Relaxed structures from a DFT study of O on C's site next to a vacancy of C in SiC (P63mc); 4H polytype, on the hexagonal site of C and the quasi-cubic site of C

They can include metastable forms, forms that only their symmetry keeps from distorting, and reference structures, such as a clean host or a free molecule. Many lattices were held, and may come from another functional. Learned potentials proposed many of the starting structures, and made any amorphous part.

A supercell with the defect (78 C, 1 O and 80 Si atoms, charge +1, net moment 1 μB), relaxed in HSE06:
159
Lattice="-6.1558 10.6622 0 7.6948 -2.6655 -10.0772 -12.3116 -5.3311 0" pbc="T T T"
Si -3.044 -5.358 -10.072
Si -6.136 -5.342 -10.073
Si 1.547 -2.661 -10.075
Si 4.638 -2.671 -10.076
Si -0.008 0.002 -10.07
Si 3.085 -0.001 -10.071
Si -10.728 2.645 -10.073
Si -1.551 2.669 -10.075
Si 1.534 2.662 -10.074
C -3.033 -5.37 -8.176
C -6.13 -5.341 -8.184
C -7.697 -2.67 -8.188
C 1.548 -2.651 -8.189
C 4.645 -2.669 -8.188
C -4.631 -2.64 -8.187
C -1.548 -2.649 -8.188
C -9.253 -0.041 -8.199
C -3.117 0.024 -8.191
C -0.019 0.003 -8.185
C 3.083 0 -8.187
C -6.249 0.084 -8.226
C -10.692 2.646 -8.177
C -4.748 2.705 -8.222
C -1.596 2.668 -8.182
C 1.514 2.653 -8.186
C -3.082 5.337 -8.19
C -0.003 5.324 -8.188
C -6.135 5.373 -8.2
Si -6.66 2.069 -8.098
Si -4.586 -6.237 -7.553
Si -6.156 -3.557 -7.566
Si -3.073 -3.547 -7.556
Si 0 -3.525 -7.565
Si -7.706 -0.885 -7.581
Si -1.568 -0.871 -7.56
Si 1.534 -0.878 -7.562
Si 4.629 -0.891 -7.564
Si -4.679 -0.814 -7.578
Si -3.189 1.797 -7.576
Si -0.039 1.776 -7.558
Si 3.069 1.777 -7.564
Si -1.553 4.445 -7.561
Si 1.52 4.423 -7.56
Si -4.633 4.454 -7.577
Si -3.07 7.111 -7.565
Si 0.033 7.096 -7.558
Si -9.182 1.692 -7.502
Si -7.602 4.452 -7.502
C -7.692 -6.224 -5.674
C -9.237 -3.542 -5.672
C -6.159 -3.549 -5.673
C -3.084 -3.546 -5.663
C -10.775 -0.894 -5.662
C -1.557 -0.879 -5.662
C 1.532 -0.883 -5.671
C -7.687 -0.845 -5.674
C -4.65 -0.838 -5.67
C -12.294 1.769 -5.668
C -3.144 1.782 -5.666
C -0.026 1.778 -5.662
C -10.76 4.436 -5.663
C -4.65 4.42 -5.665
C -1.548 4.442 -5.663
C -6.165 7.111 -5.672
C -3.083 7.099 -5.672
C -9.207 1.762 -5.617
C -7.675 4.433 -5.619
O -6.166 1.787 -5.346
Si -6.151 -5.334 -5.056
Si -7.693 -2.651 -5.056
Si 3.08 0.003 -5.058
Si -4.622 7.999 -5.056
Si -1.53 7.989 -5.057
Si -4.631 -2.654 -5.047
Si -1.544 -2.658 -5.039
Si -9.245 -0.015 -5.016
Si -6.168 -0.027 -4.985
Si -3.087 0.008 -5.034
Si -0.005 0.002 -5.039
Si -10.771 2.667 -5.023
Si -7.727 2.687 -4.973
Si -4.597 2.696 -4.979
Si -1.558 2.671 -5.038
Si 1.529 2.66 -5.038
Si -9.241 5.339 -5.024
Si -3.081 5.327 -5.04
Si 0 5.325 -5.038
Si -6.152 5.352 -5.016
C -9.222 -5.338 -3.177
C -4.618 -2.656 -3.159
C -7.693 -2.647 -3.179
C -13.84 2.652 -3.178
C -12.3 5.33 -3.178
C -3.08 5.325 -3.152
C -7.697 7.997 -3.151
C -4.627 7.985 -3.178
C -10.769 -2.678 -3.146
C -12.308 -0.01 -3.15
C -9.235 -0.004 -3.136
C -6.157 0.011 -3.133
C -3.076 0.004 -3.146
C 0.008 -0.003 -3.147
C -10.772 2.665 -3.142
C -7.695 2.667 -3.122
C -4.622 2.669 -3.127
C -1.541 2.661 -3.146
C -9.234 5.334 -3.143
C -6.155 5.334 -3.136
Si -7.677 -4.428 -2.579
Si -15.39 3.53 -2.579
Si -10.751 -4.458 -2.519
Si -12.303 -1.786 -2.513
Si -9.233 -1.783 -2.519
Si -6.155 -1.781 -2.518
Si -3.075 -1.776 -2.519
Si -13.846 0.882 -2.529
Si -10.777 0.888 -2.513
Si -7.705 0.886 -2.495
Si -4.605 0.888 -2.5
Si -1.525 0.884 -2.511
Si -12.317 3.557 -2.533
Si -9.246 3.563 -2.503
Si -6.157 3.566 -2.492
Si -3.065 3.558 -2.504
Si -10.773 6.225 -2.528
Si -7.697 6.224 -2.511
Si -4.613 6.221 -2.518
Si -6.152 8.881 -2.525
C -15.395 3.495 -0.722
C -13.807 6.258 -0.722
C -10.713 -4.476 -0.6
C -12.286 -1.795 -0.612
C -9.225 -1.774 -0.624
C -6.148 -1.767 -0.627
C -13.842 0.87 -0.635
C -10.773 0.893 -0.621
C -7.692 0.89 -0.612
C -4.602 0.889 -0.615
C -1.506 0.877 -0.613
C -6.155 3.55 -0.61
C -3.065 3.546 -0.615
C -12.324 3.562 -0.639
C -9.24 3.556 -0.615
C -10.767 6.226 -0.636
C -7.697 6.215 -0.617
C -4.616 6.206 -0.624
C -9.228 8.884 -0.625
C -6.149 8.873 -0.628
Si -15.27 5.262 -0.115
Si -7.687 -2.661 -0.024
Si -12.307 -0.007 -0.003
Si -9.237 0.003 0
Si -13.868 2.654 -0.041
Si -10.792 2.673 -0.007
Si -3.073 5.325 -0.002
Si -12.32 5.351 -0.037
Si -10.77 7.998 -0.005
Si -7.692 7.992 -0.002
Si -4.614 7.983 -0.023
